Relaxed structures: amorphous Bi57Nb25Ge13Al5 oxide

A learned potential made each cell by melting and quenching, and DFT then relaxed it at 0 K.

A cell of the glass, with its volume free (Al2Bi21Ge5Nb9O67), relaxed in r2SCAN+rVV10:
104
Lattice="11.523 0 0 0 11.523 0 0 0 11.523" pbc="T T T"
Bi 10.837 11.153 0.135
Bi 6.487 1.605 0.156
Nb 9.542 3.59 0.331
O 6.119 5.102 0.411
O 1.029 1.102 0.542
O 0.892 6.946 0.493
Bi 2.875 10.814 0.521
O 6.233 10.984 0.532
O 8.534 7.894 0.663
O 9.078 1.84 0.937
O 3.729 5.597 0.895
Nb 10.304 7.407 0.99
Bi 1.639 5.07 1.164
Bi 4.944 7.901 1.235
O 10.885 9.169 1.36
O 4.572 2.333 1.72
O 8.523 4.406 1.869
O 3.444 9.205 2.071
O 10.952 3.545 2.169
Ge 6.716 10.785 2.241
Bi 5.219 4.673 2.434
O 8.537 10.809 2.359
O 6.961 1.134 2.532
O 6.376 9.074 2.539
O 1.813 11.107 2.454
O 10.675 0.479 2.598
Al 8.876 1.077 2.587
Bi 0.943 1.631 2.681
O 10.393 6.698 2.682
O 5.84 6.702 3.069
Ge 4.948 1.501 3.216
Ge 9.558 3.902 3.224
O 5.133 11.221 3.201
O 3.091 5.034 3.398
Bi 10.304 9.926 3.503
O 8.987 2.345 3.844
O 8.62 8.322 3.94
Bi 3.1 10.302 3.921
O 3.335 1.133 4.077
Nb 6.713 7.967 4.286
O 5.556 2.708 4.362
O 9.716 4.747 4.725
O 0.878 6.884 4.744
Nb 2.062 5.476 4.92
Bi 9.994 6.857 4.97
O 9.392 11.263 4.998
O 0.821 10.146 5.053
O 1.052 4.008 5.346
O 5.066 8.168 5.317
O 6.967 9.87 5.253
O 0.899 1.44 5.529
O 7.37 6.728 5.566
Bi 7.084 1.965 5.702
Bi 3.045 2.063 6.073
Ge 8.477 10.257 6.1
Bi 10.935 2.811 6.396
O 3.025 5.962 6.411
O 7.058 3.89 6.596
Nb 0.749 11.143 6.607
O 5.233 1.261 6.737
O 9.542 8.982 6.684
Bi 5.115 10.032 6.742
O 2.595 0.028 6.854
Bi 5.722 6.663 7.1
Bi 1.736 7.904 7.166
O 10.804 0.638 7.346
O 7.909 11.196 7.471
O 11.199 7.047 7.664
O 6.462 8.652 7.735
O 8.755 2.243 7.797
O 0.542 9.719 7.878
O 3.811 8.627 7.997
O 0.475 3.479 8.189
O 9.492 4.827 8.228
Nb 7.819 3.966 8.34
O 3.323 2.254 8.436
Nb 10.157 8.538 8.586
O 6.855 5.539 8.743
Nb 9.221 0.666 8.807
Nb 4.949 1.425 8.769
O 5.315 10.977 8.801
O 6.23 2.768 9.007
O 8.619 7.745 9.121
Bi 11.293 5.366 9.271
O 4.281 6.184 9.286
O 1.944 7.447 9.273
O 9.696 10.293 9.268
Ge 3.849 7.867 9.619
Bi 6.948 9.747 9.631
O 10.621 1.206 9.945
O 7.799 0.673 10.017
Bi 1.21 2.304 9.955
O 11.031 8.085 10.275
O 8.32 3.713 10.444
O 5.542 8.247 10.401
Bi 4.432 4.504 10.539
O 4.576 1.265 10.625
O 2.188 4.17 10.764
Bi 7.707 6.321 10.826
Al 1.258 8.237 10.768
O 11.219 3.564 10.974
O 1.13 10.062 11.042
O 3.109 8.518 11.125
O 9.866 5.713 11.347

A cell of the glass, with its volume free (Al2Bi21Ge4Nb9O65), relaxed in r2SCAN+rVV10:
101
Lattice="11.6928 0 0 0 11.6928 0 0 0 11.6928" pbc="T T T"
Nb 5.985 11.581 0.038
O 0.451 1.678 0.101
Bi 8.833 7.173 0.136
O 1.021 10.539 0.114
O 9.252 9.271 0.222
Bi 5.397 8.263 0.37
O 7.715 0.52 0.544
Bi 2.704 2.379 0.65
Bi 1.396 6.182 0.663
Bi 8.688 2.541 0.84
O 3.141 9.058 0.813
Ge 0.178 0.183 0.927
O 4.96 0.911 1.134
O 10.144 11.687 1.118
O 6.252 9.989 1.269
O 6.989 7.162 1.434
O 6.849 3.556 1.542
O 0.509 8.077 1.551
Nb 1.653 9.471 1.77
O 4.014 3.844 1.93
O 0.331 5.27 2.254
O 9.261 6.278 2.466
O 0.966 11.375 2.46
Bi 5.8 2.314 2.944
O 3.446 6.489 2.914
O 7.956 1.525 3.007
O 9.594 3.691 3.029
Bi 7.704 10.294 3.264
Ge 3.818 4.825 3.381
Bi 7.364 6.393 3.449
Nb 10.646 5.41 3.521
O 1.97 9.197 3.639
O 10.745 1.247 3.7
Ge 9.315 2.202 3.935
O 5.394 4.419 4.131
O 6.011 11.003 4.181
Bi 11.228 10.981 4.24
O 7.868 8.315 4.334
O 2.518 4.415 4.48
O 11.147 6.917 4.479
Bi 1.959 7.204 4.455
O 8.889 11.207 5.024
O 11.236 4.272 5.101
O 8.884 5.532 5.157
O 6.128 2.079 5.305
O 0.847 0.265 5.55
O 8.958 2.63 5.601
O 3.646 7.585 5.864
Bi 5.46 0.194 6.006
O 3.174 10.421 6.12
Bi 9.252 7.395 6.175
Bi 6.063 3.928 6.32
O 2.926 1.826 6.354
Bi 2.091 3.844 6.535
Nb 10.003 4.014 6.509
O 10.722 10.161 6.545
Nb 2.165 0.165 6.795
O 1.244 8.485 6.882
Ge 2.964 8.799 6.91
Nb 8.999 11.097 6.918
O 4.046 4.744 6.964
O 7.101 11.335 7.283
O 10.366 5.77 7.531
O 7.531 6.891 7.464
O 11.16 3.132 7.596
O 9.661 0.831 7.823
O 8.31 4.022 7.817
O 5.47 2.501 7.99
O 8.845 9.442 8.026
Bi 4.674 6.402 8.277
Bi 11.522 9.405 8.319
O 1.155 11.164 8.293
O 3.694 0.181 8.369
O 3.683 8.833 8.493
Al 7.862 5.58 8.61
O 2.707 3.032 8.822
O 1.101 5.214 8.847
Bi 6.85 9.235 8.843
Bi 7.67 2.031 9.035
Nb 4.193 1.823 9.246
O 6.231 5.193 9.202
Bi 11.24 1.637 9.526
Nb 10.977 5.319 9.455
Al 2.424 4.49 9.797
O 9.081 6.015 9.793
O 3.603 5.776 9.96
O 10.607 10.888 9.964
O 5.818 1.074 10.139
Bi 2.896 10.464 10.122
O 10.678 3.689 10.192
O 7.571 10.756 10.202
O 9.326 1.378 10.466
O 7.028 7.906 10.55
O 3.068 0.872 10.702
O 5.002 10.167 10.673
O 7.488 3.356 10.751
O 4.286 3.117 10.876
O 11.428 6.4 10.964
Nb 9.221 10.974 11.179
O 1.803 4.122 11.405
Bi 5.797 4.529 11.409

A cell of the glass, with its volume free (AlBi20Ge5Nb9O64), relaxed in r2SCAN+rVV10:
99
Lattice="11.524 0 0 0 11.524 0 0 0 11.524" pbc="T T T"
Ge 9.049 3.145 0.352
Ge 3.16 6.247 0.516
O 4.086 10.528 0.519
O 7.284 3.471 0.569
Bi 5.905 8.678 0.557
O 6.603 0.586 0.855
Bi 2.278 9.311 1.074
O 4.194 2.049 1.189
Bi 11.36 6.193 1.151
Bi 9.501 9.223 1.326
O 9.549 1.935 1.509
O 0.107 10.906 1.511
O 3.079 4.791 1.701
Nb 4.49 0.281 1.829
Bi 2.322 2.857 1.793
O 1.769 7.142 1.84
Bi 6.641 5.146 1.894
O 4.294 6.913 1.929
O 7.578 8.165 2.221
O 8.681 4.784 2.493
Bi 7.716 1.159 2.625
O 10.59 7.781 2.657
O 9.018 11.005 2.926
O 3.033 11.496 2.851
O 5.822 11.252 3.128
O 6.045 3.417 3.193
Nb 2.964 6.375 3.36
Bi 10.905 0.268 3.645
O 3.116 2.682 3.783
O 1.515 5.186 3.898
Ge 7.324 7.825 3.937
O 7.114 6.061 4.045
O 4.246 5.307 4.344
Nb 8.868 4.933 4.448
Nb 4.757 3.469 4.504
O 10.64 5.431 4.528
O 2.895 7.777 4.477
O 5.819 8.523 4.573
Bi 11.148 7.834 4.749
O 11.043 10.02 4.84
O 8.902 3.163 4.938
O 8.759 8.106 4.923
O 0.293 2.333 5.135
Bi 4.989 10.581 5.11
O 9.669 0.774 5.376
O 4.89 1.591 5.372
Nb 0.856 4.518 5.63
Bi 2.212 1.472 5.697
Al 10.166 2.391 6.051
O 5.759 3.893 6.075
O 6.771 11.099 6.102
O 2.507 3.507 6.206
Bi 9.143 10.268 6.187
O 8.567 5.597 6.253
Bi 4.727 7.289 6.28
Bi 6.849 1.757 6.436
O 1.323 5.917 6.617
O 10.889 3.941 6.751
O 4.195 9.223 6.944
O 6.68 7.513 7.006
O 10.235 8.035 6.961
Nb 8.466 7.163 7.316
O 9.364 1.988 7.671
O 1.806 1.189 7.883
Bi 4.603 3.772 8.04
O 10.266 10.975 7.956
O 5.73 1.988 8.23
O 8.348 9.047 8.373
O 1.677 7.997 8.75
O 4.482 7.111 8.757
O 8.715 6.337 8.913
Bi 10.044 4.479 8.959
Bi 1.899 5.818 8.999
Nb 9.569 0.721 9.083
O 6.183 4.76 9.113
O 11.319 6.187 9.07
Bi 3.576 9.148 9.073
O 0.77 3.753 9.194
Bi 11.083 8.339 9.219
O 7.664 0.041 9.337
Nb 1.676 2.158 9.467
Ge 7.414 9.808 9.608
O 3.38 2.779 9.687
O 11.188 1.405 9.86
Ge 5.466 6.137 9.926
O 5.711 9.475 9.886
O 8.604 2.193 10.37
Bi 6.44 1.888 10.644
O 1.295 10.058 10.701
O 10.039 10.886 10.686
O 4.203 5.357 10.88
O 6.511 6.846 11.127
O 1.583 5.871 11.18
O 1.636 1.32 11.282
O 10.08 4.408 11.287
O 3.396 7.993 11.276
O 7.855 9.313 11.253
Nb 0.209 11.46 11.278
O 10.804 7.851 11.475

A cell of the glass, with its volume free (Al2Bi21Ge5Nb9O67), relaxed in r2SCAN+rVV10:
104
Lattice="11.6989 0 0 0 11.6989 0 0 0 11.6989" pbc="T T T"
O 8.88 1.308 0.143
O 1.123 4.577 0.147
Bi 10.309 3.008 0.178
O 5.891 8.105 0.342
O 9.149 7.601 0.394
Bi 10.074 11.227 0.37
Bi 0.777 7.472 0.462
O 6.22 2.138 0.715
Nb 3.991 8.644 0.706
Bi 4.369 3.183 0.93
O 3.714 1.042 1.163
O 8.468 3.529 1.308
Bi 7.653 5.627 1.436
O 2.718 7.534 1.549
O 2.525 10.145 1.63
Nb 7.742 1.736 1.937
Al 0.683 4.524 1.885
Bi 7.228 9.2 1.879
O 11.414 3.045 2.019
O 11.611 6.099 1.977
O 5.081 9.8 1.991
O 7.173 11.623 2.063
O 5.84 4.551 2.199
O 0.266 8.749 2.247
O 9.528 1.232 2.726
Bi 4.667 0.148 2.842
O 6.862 7.187 2.883
O 0.284 11.534 2.929
O 2.042 4.481 2.963
Nb 1.382 10.068 3.073
O 9.321 5.326 3.164
Bi 10.394 7.394 3.305
O 6.898 2.381 3.459
O 4.067 2.742 3.526
Nb 11.093 1.654 3.733
Nb 5.626 4.001 4.039
O 1.291 1.957 4.053
Ge 2.448 3.24 4.146
O 7.353 9.419 4.137
O 3.064 10.993 4.098
O 10.465 3.266 4.583
Bi 2.48 6.679 4.557
O 4.436 8.145 4.594
O 1.972 8.91 4.606
O 4.527 5.327 4.665
O 7.167 4.973 4.782
O 0.071 6.618 4.791
Bi 6.601 7.555 4.939
Bi 7.291 11.429 4.948
Nb 9.057 4.806 4.952
O 10.695 0.568 5.235
Ge 3.677 9.639 5.185
O 9.026 6.804 5.272
O 10.781 9.169 5.264
O 5.285 10.683 5.546
O 2.388 3.925 5.736
O 5.592 3.016 5.769
O 8.44 3.009 6.027
Al 10.388 10.694 6.028
O 8.641 10.682 6.363
Bi 10.795 7.383 6.547
O 10.043 4.984 6.653
O 2.655 6.527 6.712
Ge 6.921 2.627 6.864
O 3.372 9.623 6.941
O 6.79 0.863 6.994
Bi 10.493 2.926 6.988
Bi 4.046 4.461 7.068
Bi 4.596 11.496 7.574
O 10.963 10.858 7.671
O 3.91 2.238 7.757
O 0.779 8.559 8.057
O 6.598 3.655 8.222
Bi 2.871 7.825 8.367
O 9.267 1.855 8.487
Bi 8.373 11.546 8.542
O 5.001 6.55 8.608
O 5.855 10.336 8.873
O 2.921 4.258 9.008
O 11.508 3.831 9.134
Nb 11.582 9.715 9.199
Bi 0.03 1.172 9.291
O 1.341 11.15 9.331
O 9.96 8.604 9.392
Ge 3.559 2.365 9.456
O 1.283 6.374 9.627
O 6.809 1.038 9.7
O 7.358 7.67 9.773
Nb 1.297 4.579 9.937
O 3.941 0.592 9.97
O 10.298 11.28 9.97
O 1.978 2.298 10.279
Bi 7.054 3.068 10.257
Nb 5.694 6.847 10.281
O 4.833 3.124 10.453
Ge 8.687 8.439 10.624
Bi 5.78 11.231 10.792
O 3.903 7.301 10.92
O 3.646 9.893 11.047
O 6.282 5.3 11.125
O 0.35 9.484 11.069
O 8.172 10.093 11.121
Bi 2.265 11.625 11.379
O 11.556 1.182 11.509

A cell of the glass, with its volume free (Al2Bi19Ge4Nb9O62), relaxed in r2SCAN+rVV10:
96
Lattice="11.3262 0 0 0 11.3262 0 0 0 11.3262" pbc="T T T"
Bi 4.401 1.734 0.146
O 3.612 8.478 0.411
O 11.211 0.183 0.814
Bi 7.853 3.011 0.752
O 3.978 4.147 0.815
Al 2.004 7.896 0.779
Bi 5.774 8.759 0.936
O 5.34 10.786 0.997
O 8.209 5.116 1.078
O 2.008 1.836 1.471
O 1.542 4.603 1.652
O 9.73 3.016 1.89
Bi 10.33 5.25 1.906
O 10.071 7.564 1.943
Bi 3.424 10.581 2.198
O 6.008 3.375 2.413
Ge 4.626 4.491 2.409
O 1.633 8.248 2.417
Ge 1.824 3.157 2.647
O 4.905 6.192 2.635
O 7.738 1.335 2.799
O 4.737 8.934 2.931
O 4.396 1.001 3.067
O 3.354 3.712 3.456
O 7.981 8.78 3.496
Bi 9.976 1.738 3.568
Nb 6.131 1.222 3.747
Nb 9.54 7.9 3.708
O 0.655 2.81 3.878
Al 4.675 7.426 3.898
O 9.3 5.962 3.962
O 10.884 9.285 4.089
Nb 1.365 8.741 4.231
O 2.374 10.322 4.217
Bi 7.425 4.36 4.373
O 3.09 7.493 4.684
O 6.251 11.065 4.795
O 9.158 3.137 4.889
O 6.142 2.532 5.119
O 5.165 5.077 5.139
O 0.672 6.931 5.121
O 5.887 7.677 5.204
Bi 7.306 9.272 5.698
Bi 4.01 3.489 5.802
O 9.438 7.78 5.875
O 7.816 5.246 6.348
Bi 9.938 5.644 6.255
O 1.612 8.996 6.251
O 2.495 5.019 6.431
Nb 2.141 6.804 6.382
Bi 3.638 9.873 6.405
O 10.897 0.187 6.777
Bi 1.017 1.707 6.879
Bi 5.931 6.266 6.974
O 3.136 0.599 7.219
O 3.783 7.558 7.216
Bi 10.685 9.275 7.501
O 5.796 10.302 7.49
O 5.068 3.7 7.745
O 8.649 10.108 7.653
O 7.212 7.98 7.821
O 10.84 3.045 7.852
Bi 5.892 1.107 7.983
O 1.15 7.117 8.102
Bi 9.362 0.812 8.444
O 10.065 5.594 8.603
O 2.896 9.758 8.587
O 1.293 1.104 8.955
Nb 7.081 9.489 8.984
Ge 2.834 0.143 9.064
O 7.269 0.194 9.371
Ge 5.153 4.311 9.406
O 1.063 4.84 9.414
O 6.349 5.602 9.395
O 10.558 10.612 9.406
O 4.497 0.674 9.502
Bi 3.61 7.861 9.502
O 10.162 7.961 9.512
Nb 10.668 3.768 9.575
O 3.701 5.218 9.786
Nb 0.321 6.75 9.801
O 5.497 8.801 9.867
O 8.768 3.872 10.058
O 10.359 1.836 10.181
Bi 8.361 6.051 10.2
O 2.876 2.749 10.306
O 5.842 2.946 10.297
O 7.967 9.135 10.583
O 2.426 0.099 10.874
O 0.814 8.472 10.907
O 10.554 5.643 11.032
Nb 0.837 1.289 11.111
O 0.535 3.287 11.149
Nb 2.273 4.391 11.055
O 1.887 6.393 11.174
Bi 10.17 9.505 11.218

A cell of the glass, with its volume free (Al2Bi21Ge5Nb9O67), relaxed in r2SCAN+rVV10:
104
Lattice="11.6728 0 0 0 11.6728 0 0 0 11.6728" pbc="T T T"
O 5.813 11.452 0.01
Bi 9.022 10.889 0.099
Ge 7.68 7.314 0.226
O 6.85 8.865 0.199
Nb 0.495 1.432 0.467
Al 6.67 1.452 0.624
Bi 5.507 4.393 0.713
O 10.863 9.647 0.66
Bi 0.542 5.854 1.049
O 10.436 0.645 1.134
O 2.26 1.808 1.097
O 7.348 3.217 1.056
O 6.661 6.225 1.172
O 9.147 7.528 1.157
O 3.798 6.486 1.627
Bi 3.748 0.309 1.748
O 7.731 0.48 1.862
O 0.901 7.737 1.931
O 5.318 1.734 1.953
Bi 4.967 8.247 2.044
O 11.633 2.672 2.064
Ge 11.519 9.103 2.174
O 1.83 4.88 2.529
Bi 9.724 1.874 2.84
O 0.811 10.409 2.872
O 4.678 4.168 3.008
O 3.68 9.753 3.033
Nb 3.466 5.558 3.246
O 10.34 5.958 3.218
Bi 8.703 7.51 3.268
O 7.217 9.557 3.369
Ge 7.638 11.245 3.382
O 10.319 8.909 3.487
O 2.752 0.507 3.624
Bi 1.494 2.63 3.669
Al 2.292 10.469 3.847
O 9.241 0.013 3.986
Bi 6.14 2.795 3.959
O 4.557 7.013 4.062
O 6.443 0.379 4.408
O 11.203 1.657 4.499
Ge 10.735 5.281 4.76
O 0.431 4.184 4.87
O 2.813 5.31 5.087
Bi 11.208 10.728 5.115
O 4.585 2.304 5.221
O 9.527 4.061 5.236
Bi 5.394 10.252 5.247
O 6.204 4.686 5.385
O 1.717 10.161 5.475
O 8.771 6.939 5.692
O 11.342 6.443 6
O 1.939 2.402 6.086
Bi 4.683 6.159 6.125
Nb 10.248 2.34 6.243
O 4.149 11.624 6.449
O 10.319 9.34 6.6
Nb 3.655 1.802 6.734
O 6.965 9.967 6.669
O 8.502 2.244 6.82
Bi 1.535 4.495 6.765
O 4.823 8.567 6.847
O 10.691 0.492 6.853
Bi 7.735 4.722 6.977
Nb 9.944 7.476 6.954
O 3.665 3.907 7.247
O 6.607 6.643 7.44
O 11.241 3.14 7.509
Bi 2.796 10.098 7.698
Bi 8.821 10.548 7.934
Nb 6.409 8.426 7.95
O 8.463 8.422 8.046
O 9.535 5.885 8.097
O 2.363 0.853 8.266
O 4.721 1.888 8.386
O 0.705 10.378 8.409
O 6.179 3.998 8.471
O 3.464 6.024 8.593
Bi 0.233 0.775 8.821
Bi 7.091 2.02 9.143
Nb 4.36 4.342 9.066
O 10.811 7.737 9.191
O 2.472 8.395 9.29
O 6.949 10.08 9.338
O 5.318 8.129 9.48
O 4.184 10.702 9.54
O 8.507 3.567 9.58
Ge 9.742 6.421 9.767
O 10.147 10.691 9.858
O 3.112 3.377 10.016
Bi 3.669 1.229 10.15
O 8.088 6.813 10.273
Nb 3.466 7.194 10.278
Bi 0.316 9.296 10.26
O 4.843 5.578 10.544
Nb 5.534 9.9 10.633
O 11.577 2.548 10.845
O 5.703 2.338 10.853
O 1.006 0.034 10.956
O 10.413 5.358 10.951
O 8.165 1.224 11.09
O 2.03 6.506 11.212
Bi 9.337 3.356 11.433
O 4.158 8.693 11.602
